Relaxed crystal structures

LiCuGa2Se4 (Pc), relaxed in r2SCAN+rVV10:
{"group": "Pn", "cell": {"a": 7.987, "b": 6.811, "c": 6.526, "beta": 89.92}, "sites": [["Ga", "2a", 0.125, 0.8241, 0], ["Ga", "2a", 0.3729, 0.3285, 0], ["Li", "2a", 0.6234, 0.8375, 0.0015], ["Cu", "2a", 0.875, 0.3381, 0.0037], ["Se", "2a", 0.1266, 0.8186, 0.3711], ["Se", "2a", 0.3776, 0.3325, 0.3713], ["Se", "2a", 0.6219, 0.8375, 0.3852], ["Se", "2a", 0.8705, 0.3394, 0.3711]]}

Li3Cu2Ga5Se10 (C222), relaxed in r2SCAN+rVV10:
{"group": "C222", "cell": {"a": 5.659, "b": 27.444, "c": 5.724}, "sites": [["Li", "2a", 0, 0, 0], ["Li", "4h", 0, 0.6995, 0.5], ["Cu", "4g", 0, 0.6009, 0], ["Ga", "2c", 0.5, 0, 0.5], ["Ga", "4h", 0, 0.0988, 0.5], ["Ga", "4g", 0, 0.1993, 0], ["Se", "8l", 0.2594, 0.051, 0.252], ["Se", "8l", 0.2431, 0.1486, 0.7539], ["Se", "4k", 0.25, 0.25, 0.2381]]}
